Relaxed structures: F-43m GaSb(110) on P21/c Ba2TiO4(10-1)

3 cells of GaSb(110) on 1 of Ba2TiO4(10-1), with [1-1-2] along [010]; the film is strained by +2.3% and −0.8% in the plane and −0.4% along its normal. The learned potential PET-MAD placed the film on the substrate, for up to three pairs of terminations. DFT then relaxed up to 6 Å on each side of the interface, with the rest of the substrate held and the rest of the film rigid, and the same atoms of each slab alone.

The interface (24 Ba, 33 Ga, 48 O, 33 Sb and 12 Ti atoms), relaxed in r2SCAN+rVV10:
150
Lattice="7.6536 0 0 0 10.497 0 0 0 56" pbc="T T F"
O 0.936 0.413 7.339
O 4.827 2.398 7.456
Ba 2.191 2.599 7.818
O 3.703 9.778 8.06
Ba 6.048 0.283 8.284
Ti 5.717 3.523 8.541
O 7.555 3.457 8.497
O 5.271 5.269 8.465
Ti 1.97 10.087 8.553
Ba 3.798 7.308 8.751
Ba 0.019 6.218 8.988
O 1.312 8.497 9.126
O 1.928 0.828 9.92
O 5.297 2.916 10.209
O 2.398 5.77 10.18
O 5.892 7.609 10.246
O 6.219 10.436 11.093
Ba 0.02 2.288 11.381
O 7.563 5.057 11.406
Ba 4.984 5.149 11.553
Ti 5.535 8.811 11.56
Ti 1.672 5.25 11.749
Ba 1.205 8.904 11.75
Ba 3.81 1.307 11.763
O 3.757 8.923 11.765
O 2.439 3.667 12.196
O 2.032 6.476 13.047
O 6.312 8.313 13.145
O 1.341 0.73 13.18
O 5.622 2.567 13.278
O 5.209 5.358 14.219
O 3.91 0.063 14.476
Ba 3.83 7.769 14.538
Ba 6.448 0.152 14.582
Ti 5.966 3.741 14.623
Ti 2.139 0.236 14.745
Ba 2.622 3.825 14.785
Ba 0.004 6.705 14.829
O 0.083 3.913 14.891
O 1.383 9.116 15.148
O 1.795 1.409 16.089
O 5.168 3.247 16.187
O 2.486 6.16 16.222
O 5.859 7.997 16.321
O 6.271 0.291 17.261
O 7.57 5.494 17.519
Ba 7.65 2.702 17.581
Ba 5.032 5.582 17.625
Ti 5.514 9.171 17.665
Ti 1.687 5.666 17.787
Ba 1.205 9.255 17.827
Ba 3.823 1.638 17.871
O 3.744 9.344 17.933
O 2.444 4.049 18.191
O 2.032 6.84 19.131
O 6.312 8.677 19.23
O 1.341 1.093 19.265
O 5.622 2.931 19.363
O 5.271 5.716 20.214
Ba 6.412 0.52 20.643
Ba 3.876 8.092 20.647
O 3.842 0.7 20.686
Ti 5.968 4.117 20.702
Ti 2.059 0.512 20.829
Ba 2.656 4.173 20.848
Ba 0.005 7.052 20.828
O 0.066 4.306 21.035
O 1.457 9.297 20.994
O 1.373 1.379 22.28
O 5.222 3.618 22.303
O 3.137 6.316 22.4
O 5.894 8.475 22.4
O 6.124 0.662 23.305
O 2 4.026 23.46
O 3.51 9.848 23.483
Ba 3.65 2.011 23.61
Ba 7.416 2.934 23.607
O 0.559 6.705 23.564
Ba 0.971 9.313 23.739
Ti 5.264 9.608 23.667
Ti 2.137 5.795 23.782
Ba 5.57 6.331 24.088
O 3.285 5.977 25.24
O 5.828 8.811 25.251
Sb 5.304 1.703 26.762
Sb 0.111 5.193 26.77
Sb 2.581 8.905 26.857
Ga 5.178 9.5 26.914
Ga 2.582 6.276 26.962
Ga 7.593 2.717 27.511
Ga 4.09 2.56 28.992
Sb 4.008 5.2 28.965
Ga 6.549 6.009 29.014
Sb 6.584 8.653 29.005
Ga 1.463 9.485 29.106
Sb 1.577 1.622 29.17
Sb 5.311 1.669 31.174
Ga 0.175 2.568 31.23
Sb 0.198 5.194 31.176
Ga 2.755 6.005 31.165
Sb 2.765 8.646 31.222
Ga 5.298 9.509 31.163
Sb 1.481 1.668 33.335
Ga 4.016 2.524 33.335
Sb 4.032 5.167 33.335
Ga 6.567 6.023 33.335
Sb 6.583 8.666 33.335
Ga 1.465 9.522 33.335
Sb 5.308 1.668 35.488
Ga 0.189 2.524 35.488
Sb 0.205 5.167 35.488
Ga 2.74 6.023 35.488
Sb 2.757 8.666 35.488
Ga 5.292 9.522 35.488
Sb 1.481 1.668 37.64
Ga 4.016 2.524 37.64
Sb 4.032 5.167 37.64
Ga 6.567 6.023 37.64
Sb 6.583 8.666 37.64
Ga 1.465 9.522 37.64
Sb 5.308 1.668 39.793
Ga 0.189 2.524 39.793
Sb 0.205 5.167 39.793
Ga 2.74 6.023 39.793
Sb 2.757 8.666 39.793
Ga 5.292 9.522 39.793
Sb 1.481 1.668 41.945
Ga 4.016 2.524 41.945
Sb 4.032 5.167 41.945
Ga 6.567 6.023 41.945
Sb 6.583 8.666 41.945
Ga 1.465 9.522 41.945
Sb 5.287 1.678 44.114
Ga 0.173 2.529 44.084
Sb 0.184 5.177 44.114
Ga 2.724 6.028 44.084
Sb 2.736 8.676 44.114
Ga 5.276 9.527 44.084
Sb 1.494 1.656 46.219
Sb 4.046 5.155 46.219
Sb 6.597 8.654 46.219
Ga 4.032 2.506 46.334
Ga 6.584 6.005 46.334
Ga 1.481 9.504 46.334
Ga 7.476 2.802 47.881
Ga 2.373 6.301 47.881
Ga 4.925 9.8 47.881
Sb 5.157 1.802 48.653
Sb 0.054 5.3 48.653
Sb 2.606 8.8 48.653

The strained slab of F-43m GaSb(110) alone (33 Ga and 33 Sb atoms), relaxed in r2SCAN+rVV10:
66
Lattice="7.6536 0 0 0 10.497 0 0 0 35.84" pbc="T T F"
Sb 5.154 1.801 6.924
Sb 0.051 5.3 6.924
Sb 2.602 8.799 6.923
Ga 7.476 2.801 7.684
Ga 2.373 6.299 7.684
Ga 4.924 9.798 7.684
Ga 4.04 2.515 9.244
Ga 6.591 6.014 9.243
Ga 1.489 9.513 9.243
Sb 1.502 1.662 9.344
Sb 4.053 5.161 9.344
Sb 6.604 8.66 9.344
Sb 5.288 1.683 11.448
Sb 0.186 5.182 11.447
Sb 2.737 8.681 11.447
Ga 0.176 2.537 11.481
Ga 2.727 6.036 11.481
Ga 5.279 9.535 11.481
Sb 1.477 1.674 13.615
Ga 4.011 2.529 13.615
Sb 4.028 5.173 13.615
Ga 6.563 6.028 13.615
Sb 6.579 8.672 13.615
Ga 1.46 9.527 13.615
Sb 5.303 1.674 15.768
Ga 0.185 2.529 15.768
Sb 0.201 5.173 15.768
Ga 2.736 6.028 15.768
Sb 2.752 8.672 15.768
Ga 5.287 9.527 15.768
Sb 1.477 1.674 17.921
Ga 4.011 2.529 17.921
Sb 4.028 5.173 17.921
Ga 6.563 6.028 17.921
Sb 6.579 8.672 17.921
Ga 1.46 9.527 17.921
Sb 5.303 1.674 20.073
Ga 0.185 2.529 20.073
Sb 0.201 5.173 20.073
Ga 2.736 6.028 20.073
Sb 2.752 8.672 20.073
Ga 5.287 9.527 20.073
Sb 1.477 1.674 22.226
Ga 4.011 2.529 22.226
Sb 4.028 5.173 22.226
Ga 6.563 6.028 22.226
Sb 6.579 8.672 22.226
Ga 1.46 9.527 22.226
Sb 5.282 1.683 24.395
Ga 0.169 2.534 24.364
Sb 0.18 5.182 24.395
Ga 2.72 6.033 24.364
Sb 2.731 8.681 24.395
Ga 5.271 9.532 24.364
Sb 1.49 1.661 26.5
Sb 4.041 5.16 26.5
Sb 6.593 8.659 26.5
Ga 4.028 2.511 26.614
Ga 6.579 6.01 26.614
Ga 1.477 9.509 26.614
Ga 7.472 2.807 28.162
Ga 2.369 6.306 28.162
Ga 4.92 9.805 28.162
Sb 5.152 1.807 28.933
Sb 0.05 5.306 28.933
Sb 2.601 8.805 28.933
